Relaxed structures from a DFT study of an ordered alloy with B on 1 of 32 Si sites in Si (Fd-3m); neutral Si31B cell of symmetry I-43m, in shear on (111) along [11-2]

They can include metastable forms, forms that only their symmetry keeps from distorting, and reference structures, such as a clean host or a free molecule. Many lattices were held, and may come from another functional.

The crystal with its guest (Si31B), relaxed in RPBE with its shear strain held at 7% and its other strains free:
{"group": "Cm", "cell": {"a": 10.467, "b": 15.523, "c": 9.451, "beta": 122.9}, "sites": [["B", "2a", 0.0008, 0, 0.0005], ["Si", "2a", 0.0011, 0.5, 0.0005], ["Si", "2a", 0.2204, 0, 0.2204], ["Si", "2a", 0.2479, 0, 0.4905], ["Si", "2a", 0.2509, 0.5, 0.2537], ["Si", "2a", 0.2577, 0.5, 0.5106], ["Si", "2a", 0.4968, 0, 0.7449], ["Si", "2a", 0.4996, 0.5, 0.7784], ["Si", "4b", 0.0017, 0.2506, 0.7513], ["Si", "4b", 0.1214, 0.3762, 0.4983], ["Si", "4b", 0.1225, 0.1239, 0.5004], ["Si", "4b", 0.1235, 0.1223, 0.7532], ["Si", "4b", 0.1328, 0.3764, 0.7558], ["Si", "4b", 0.2496, 0.2505, 0.2473], ["Si", "4b", 0.2509, 0.25, 0.5005], ["Si", "4b", 0.3707, 0.1221, 0.2481], ["Si", "4b", 0.3737, 0.127, 0.9994], ["Si", "4b", 0.3776, 0.3762, 0.2456], ["Si", "4b", 0.3882, 0.3893, 0.9996], ["Si", "4b", 0.4997, 0.2546, 0.0007]]}

The crystal with its guest (Si31B), relaxed in RPBE with its shear strain held at 10.5% and its other strains free:
{"group": "Cm", "cell": {"a": 10.252, "b": 15.585, "c": 9.479, "beta": 121.81}, "sites": [["B", "2a", 0.0011, 0, 0.0007], ["Si", "2a", 0.0017, 0.5, 0.0006], ["Si", "2a", 0.2199, 0, 0.22], ["Si", "2a", 0.2482, 0, 0.4899], ["Si", "2a", 0.2503, 0.5, 0.2539], ["Si", "2a", 0.2587, 0.5, 0.5115], ["Si", "2a", 0.4958, 0, 0.7443], ["Si", "2a", 0.4994, 0.5, 0.7786], ["Si", "4b", 0.0002, 0.2452, 0.0008], ["Si", "4b", 0.0011, 0.2506, 0.751], ["Si", "4b", 0.121, 0.3762, 0.4984], ["Si", "4b", 0.1219, 0.1239, 0.5], ["Si", "4b", 0.1242, 0.1224, 0.7532], ["Si", "4b", 0.1331, 0.3763, 0.7557], ["Si", "4b", 0.2491, 0.2504, 0.2472], ["Si", "4b", 0.2513, 0.25, 0.5007], ["Si", "4b", 0.3714, 0.1222, 0.2483], ["Si", "4b", 0.3733, 0.1272, 0.9992], ["Si", "4b", 0.3781, 0.3762, 0.2461], ["Si", "4b", 0.3877, 0.3894, 0.9995]]}

The crystal with its guest (Si31B), relaxed in RPBE with its shear strain held at 14% and its other strains free:
{"group": "Cm", "cell": {"a": 10.035, "b": 15.65, "c": 9.519, "beta": 120.81}, "sites": [["B", "2a", 0.0013, 0, 0.0006], ["Si", "2a", 0.0022, 0.5, 0.0007], ["Si", "2a", 0.2194, 0, 0.2196], ["Si", "2a", 0.2485, 0, 0.4891], ["Si", "2a", 0.2498, 0.5, 0.2543], ["Si", "2a", 0.2597, 0.5, 0.5122], ["Si", "2a", 0.4949, 0, 0.744], ["Si", "2a", 0.4993, 0.5, 0.7789], ["Si", "4b", 0.0006, 0.245, 0.0009], ["Si", "4b", 0.0006, 0.2505, 0.7509], ["Si", "4b", 0.1206, 0.3763, 0.4986], ["Si", "4b", 0.1213, 0.1238, 0.4998], ["Si", "4b", 0.1248, 0.1225, 0.7532], ["Si", "4b", 0.1333, 0.3763, 0.7555], ["Si", "4b", 0.2487, 0.2503, 0.2472], ["Si", "4b", 0.2517, 0.25, 0.5007], ["Si", "4b", 0.372, 0.1222, 0.2485], ["Si", "4b", 0.3731, 0.1273, 0.9992], ["Si", "4b", 0.3786, 0.3761, 0.2464], ["Si", "4b", 0.3872, 0.3894, 0.9994]]}

The crystal with its guest (Si31B), relaxed in RPBE with its shear strain held at 17.5% and its other strains free:
{"group": "Cm", "cell": {"a": 9.812, "b": 15.717, "c": 9.565, "beta": 119.87}, "sites": [["B", "2a", 0.0014, 0, 0.0009], ["Si", "2a", 0.0028, 0.5, 0.0006], ["Si", "2a", 0.219, 0, 0.2192], ["Si", "2a", 0.2486, 0, 0.4883], ["Si", "2a", 0.2492, 0.5, 0.2546], ["Si", "2a", 0.2609, 0.5, 0.5132], ["Si", "2a", 0.4939, 0, 0.7434], ["Si", "2a", 0.4991, 0.5, 0.7794], ["Si", "4b", 0.001, 0.2447, 0.0009], ["Si", "4b", 0.1201, 0.3764, 0.4987], ["Si", "4b", 0.1207, 0.1238, 0.4997], ["Si", "4b", 0.1254, 0.1225, 0.7532], ["Si", "4b", 0.1336, 0.3762, 0.7553], ["Si", "4b", 0.2483, 0.2502, 0.2473], ["Si", "4b", 0.252, 0.2501, 0.5006], ["Si", "4b", 0.3727, 0.1222, 0.2485], ["Si", "4b", 0.3729, 0.1274, 0.9991], ["Si", "4b", 0.3791, 0.376, 0.2468], ["Si", "4b", 0.3868, 0.3895, 0.9994], ["Si", "4b", 0.5, 0.2496, 0.7506]]}

The crystal with its guest (Si31B), relaxed in RPBE with its shear strain held at 21% and its other strains free:
{"group": "Cm", "cell": {"a": 9.585, "b": 15.771, "c": 9.617, "beta": 119.0}, "sites": [["B", "2a", 0.4988, 0.5, 0.9992], ["Si", "2a", 0.0012, 0, 0.2199], ["Si", "2a", 0.0076, 0.5, 0.2571], ["Si", "2a", 0.2376, 0, 0.4858], ["Si", "2a", 0.2508, 0.5, 0.5128], ["Si", "2a", 0.2516, 0, 0.7448], ["Si", "2a", 0.2821, 0.5, 0.7817], ["Si", "2a", 0.4961, 0, 0.9993], ["Si", "4b", 0.0007, 0.2502, 0.2494], ["Si", "4b", 0.114, 0.1103, 0.0006], ["Si", "4b", 0.1203, 0.124, 0.753], ["Si", "4b", 0.1263, 0.3779, 0.7514], ["Si", "4b", 0.1273, 0.3724, 0.0008], ["Si", "4b", 0.2475, 0.25, 0.4994], ["Si", "4b", 0.2523, 0.25, 0.7525], ["Si", "4b", 0.3662, 0.1238, 0.245], ["Si", "4b", 0.3737, 0.3776, 0.247], ["Si", "4b", 0.38, 0.3763, 0.5004], ["Si", "4b", 0.3804, 0.1236, 0.5011], ["Si", "4b", 0.4984, 0.2556, 0.9992]]}

The crystal with its guest (Si31B), relaxed in RPBE with its shear strain held at 24.5% and its other strains free:
{"group": "Cm", "cell": {"a": 9.353, "b": 15.813, "c": 9.677, "beta": 118.24}, "sites": [["B", "2a", 0.4988, 0.5, 0.9994], ["Si", "2a", 0.0014, 0, 0.2187], ["Si", "2a", 0.0096, 0.5, 0.2576], ["Si", "2a", 0.2355, 0, 0.4845], ["Si", "2a", 0.2502, 0.5, 0.5144], ["Si", "2a", 0.2528, 0, 0.7438], ["Si", "2a", 0.2835, 0.5, 0.7826], ["Si", "2a", 0.4947, 0, 0.9994], ["Si", "4b", 0.0014, 0.25, 0.2494], ["Si", "4b", 0.1151, 0.1101, 0.0005], ["Si", "4b", 0.1198, 0.124, 0.7531], ["Si", "4b", 0.125, 0.378, 0.7515], ["Si", "4b", 0.1273, 0.3723, 0.0006], ["Si", "4b", 0.247, 0.25, 0.4995], ["Si", "4b", 0.2528, 0.2502, 0.752], ["Si", "4b", 0.3659, 0.1238, 0.2455], ["Si", "4b", 0.3725, 0.3777, 0.2473], ["Si", "4b", 0.381, 0.3764, 0.5004], ["Si", "4b", 0.3811, 0.1235, 0.5007], ["Si", "4b", 0.4977, 0.2561, 0.9994]]}

The crystal with its guest (Si31B), relaxed in RPBE with its shear strain held at 28% and its other strains free:
{"group": "Cm", "cell": {"a": 9.13, "b": 15.838, "c": 9.745, "beta": 117.51}, "sites": [["B", "2a", 0.0015, 0, 0.0004], ["Si", "2a", 0.0072, 0.5, 0.0004], ["Si", "2a", 0.2151, 0, 0.2165], ["Si", "2a", 0.2454, 0.5, 0.2572], ["Si", "2a", 0.2509, 0, 0.484], ["Si", "2a", 0.2672, 0.5, 0.5168], ["Si", "2a", 0.4878, 0, 0.742], ["Si", "2a", 0.4982, 0.5, 0.7827], ["Si", "4b", 0.0032, 0.2434, 0.0004], ["Si", "4b", 0.1178, 0.1233, 0.4995], ["Si", "4b", 0.1179, 0.3767, 0.4998], ["Si", "4b", 0.1289, 0.122, 0.7524], ["Si", "4b", 0.1344, 0.3762, 0.7542], ["Si", "4b", 0.2465, 0.2496, 0.2484], ["Si", "4b", 0.2535, 0.25, 0.5003], ["Si", "4b", 0.3726, 0.128, 0.9996], ["Si", "4b", 0.3767, 0.1218, 0.2484], ["Si", "4b", 0.3807, 0.376, 0.2468], ["Si", "4b", 0.3834, 0.3903, 0.9997], ["Si", "4b", 0.4977, 0.2503, 0.7507]]}

The crystal with its guest (Si31B), relaxed in RPBE with its shear strain held at 31.5% and its other strains free:
{"group": "Cm", "cell": {"a": 8.901, "b": 15.889, "c": 9.807, "beta": 116.8}, "sites": [["B", "2a", 0.0017, 0, 0.0002], ["Si", "2a", 0.0089, 0.5, 0.0002], ["Si", "2a", 0.214, 0, 0.2154], ["Si", "2a", 0.2432, 0.5, 0.258], ["Si", "2a", 0.2519, 0, 0.4823], ["Si", "2a", 0.2697, 0.5, 0.5183], ["Si", "2a", 0.485, 0, 0.7414], ["Si", "2a", 0.4982, 0.5, 0.784], ["Si", "4b", 0.0041, 0.2428, 0.0002], ["Si", "4b", 0.1166, 0.1232, 0.4994], ["Si", "4b", 0.1171, 0.3768, 0.5001], ["Si", "4b", 0.1304, 0.1219, 0.7521], ["Si", "4b", 0.1346, 0.3762, 0.7538], ["Si", "4b", 0.2458, 0.2494, 0.2488], ["Si", "4b", 0.2541, 0.25, 0.5002], ["Si", "4b", 0.3726, 0.1283, 0.9997], ["Si", "4b", 0.3784, 0.1218, 0.2484], ["Si", "4b", 0.381, 0.3761, 0.2468], ["Si", "4b", 0.382, 0.3906, 0.9999], ["Si", "4b", 0.4968, 0.2505, 0.7507]]}

The crystal with its guest (Si31B), relaxed in RPBE with its shear strain held at 35% and its other strains free:
{"group": "Cm", "cell": {"a": 8.677, "b": 15.9, "c": 9.859, "beta": 115.9}, "sites": [["B", "2a", 0.498, 0.5, 0.9998], ["Si", "2a", 0.0016, 0, 0.2143], ["Si", "2a", 0.0192, 0.5, 0.2598], ["Si", "2a", 0.2267, 0, 0.4795], ["Si", "2a", 0.2469, 0.5, 0.52], ["Si", "2a", 0.2598, 0, 0.7408], ["Si", "2a", 0.2876, 0.5, 0.7861], ["Si", "2a", 0.4885, 0, 0.9999], ["Si", "4b", 0.0046, 0.2491, 0.2495], ["Si", "4b", 0.1187, 0.1239, 0.7532], ["Si", "4b", 0.1187, 0.3785, 0.7514], ["Si", "4b", 0.1205, 0.1088, 0.0001], ["Si", "4b", 0.1272, 0.3712, 0.0002], ["Si", "4b", 0.2449, 0.25, 0.4998], ["Si", "4b", 0.2554, 0.251, 0.751], ["Si", "4b", 0.3651, 0.1238, 0.2463], ["Si", "4b", 0.3669, 0.3784, 0.2481], ["Si", "4b", 0.3844, 0.1229, 0.4996], ["Si", "4b", 0.3851, 0.377, 0.5009], ["Si", "4b", 0.4944, 0.2581, 0.9998]]}

The crystal with its guest (Si31B), relaxed in RPBE with its shear strain held at 33.25% and its other strains free:
{"group": "Cm", "cell": {"a": 8.783, "b": 15.915, "c": 9.841, "beta": 116.49}, "sites": [["B", "2a", 0.4982, 0.5, 0], ["Si", "2a", 0.0014, 0, 0.2151], ["Si", "2a", 0.0167, 0.5, 0.2588], ["Si", "2a", 0.2289, 0, 0.4811], ["Si", "2a", 0.248, 0.5, 0.519], ["Si", "2a", 0.2578, 0, 0.7412], ["Si", "2a", 0.2865, 0.5, 0.785], ["Si", "2a", 0.4902, 0, 0], ["Si", "4b", 0.0038, 0.2492, 0.2492], ["Si", "4b", 0.119, 0.1091, 0.0001], ["Si", "4b", 0.119, 0.1239, 0.7535], ["Si", "4b", 0.1203, 0.3783, 0.7518], ["Si", "4b", 0.1271, 0.3714, 0], ["Si", "4b", 0.2455, 0.25, 0.5], ["Si", "4b", 0.2545, 0.2508, 0.7508], ["Si", "4b", 0.3655, 0.1239, 0.2465], ["Si", "4b", 0.3686, 0.3782, 0.2482], ["Si", "4b", 0.3834, 0.1231, 0.4994], ["Si", "4b", 0.3839, 0.3768, 0.5005], ["Si", "4b", 0.4954, 0.2577, 0.9999]]}

The crystal with its guest (Si31B), relaxed in RPBE with its shear strain held at 29.94% and its other strains free:
{"group": "Cm", "cell": {"a": 9.001, "b": 15.873, "c": 9.777, "beta": 117.11}, "sites": [["B", "2a", 0.0015, 0, 0.0004], ["Si", "2a", 0.0079, 0.5, 0.0001], ["Si", "2a", 0.2148, 0, 0.216], ["Si", "2a", 0.2442, 0.5, 0.2575], ["Si", "2a", 0.2511, 0, 0.483], ["Si", "2a", 0.2685, 0.5, 0.5174], ["Si", "2a", 0.4864, 0, 0.7415], ["Si", "2a", 0.4985, 0.5, 0.7834], ["Si", "4b", 0.0036, 0.2431, 0.0003], ["Si", "4b", 0.1171, 0.1233, 0.4995], ["Si", "4b", 0.1177, 0.3768, 0.5], ["Si", "4b", 0.1296, 0.122, 0.7521], ["Si", "4b", 0.1345, 0.3762, 0.7539], ["Si", "4b", 0.2462, 0.2495, 0.2487], ["Si", "4b", 0.2539, 0.25, 0.5003], ["Si", "4b", 0.3725, 0.1281, 0.9997], ["Si", "4b", 0.3778, 0.1218, 0.2485], ["Si", "4b", 0.3808, 0.3761, 0.2468], ["Si", "4b", 0.3826, 0.3904, 0.9998], ["Si", "4b", 0.4973, 0.2504, 0.7508]]}
